Relaxed point defects in MgCd3C4O12 (R-3)

Each is one defect in a periodic cell, named by the atoms that it adds and removes. Nearby atoms may have rearranged, and its site needn't be the most stable one. Unless it was free, the lattice is the bulk crystal's, which may come from another functional.

One interstitial C atom (C17Cd12Mg4O48, charge +3, atomic moments summing to 0.7 μB), loosely relaxed in r2SCAN:
81
Lattice="-9.7183 0 0 -4.8591 -8.4163 0 -4.8591 -2.8054 10.6476" pbc="T T T"
O -5.337 -6.792 1.13
C -9.718 -5.615 1.148
O -1.169 -1.232 1.129
O -8.064 -0.402 1.123
O -10.257 -6.789 1.166
C -4.857 -5.597 1.187
O -8.431 -5.495 1.168
O -3.583 -5.423 1.166
O -10.465 -4.559 1.168
O -7.758 -2.606 1.164
C -7.271 -1.416 1.185
C -2.442 -1.414 1.185
O -3.232 -0.399 1.166
O -5.658 -4.587 1.301
O -2.916 -2.613 1.299
O -5.997 -1.228 1.302
Cd -7.216 -7.103 2.338
Cd -12.258 -7.04 2.337
Cd -9.68 -2.701 2.338
Cd -4.855 -2.808 2.457
O -9.057 -9.098 3.844
O -6.15 -8.458 3.843
C -14.576 -8.416 3.85
O -13.966 -7.276 3.841
O -9.219 -6.856 3.794
O -11.055 -5.43 3.802
O -8.903 -4.555 3.8
O -13.074 -4.433 3.835
O -7.037 -3.298 3.845
O -9.034 -1.098 3.836
C -9.866 -8.156 3.926
C -7.447 -4.468 3.927
C -11.855 -4.208 3.926
O -11.103 -8.171 4.04
O -6.818 -5.533 4.037
O -11.243 -3.135 4.044
C -9.727 -5.613 4.143
Cd -16.965 -9.715 5.387
Cd -14.51 -5.701 5.383
Cd -7.397 -1.42 5.384
O -10.315 -10.079 6.512
O -5.551 -3.895 6.498
O -13.287 -2.862 6.508
C -4.858 -2.807 6.505
O -15.099 -9.964 6.642
O -12.977 -8.092 6.633
O -8.038 -7.984 6.638
O -15.658 -7.192 6.646
O -12.614 -5.878 6.635
Cd -9.72 -5.614 6.559
O -8.501 -2.967 6.645
C -12.19 -7.093 6.713
C -7.199 -7.011 6.716
C -9.764 -2.729 6.719
O -10.919 -7.316 6.822
O -7.642 -5.797 6.814
O -10.591 -3.72 6.82
Cd -9.691 -8.579 8.22
Cd -14.573 -8.418 8.248
Cd -12.3 -4.154 8.219
Cd -7.16 -4.105 8.218
O -16.183 -10.856 9.434
O -11.319 -10.785 9.395
O -18.253 -10.057 9.392
O -13.41 -9.994 9.425
C -16.975 -9.845 9.43
C -12.143 -9.784 9.431
O -16.524 -8.642 9.425
O -11.665 -8.592 9.434
O -13.796 -6.619 9.425
O -15.884 -5.809 9.433
C -14.613 -5.627 9.429
O -14.16 -4.414 9.389
O -8.985 -6.68 9.451
O -11.006 -5.714 9.45
C -9.717 -5.613 9.472
O -9.159 -4.448 9.453
Mg -12.14 -7.008 10.624
Mg -7.298 -7.016 10.623
Mg -9.713 -2.819 10.623
Mg -4.857 -2.808 10.601
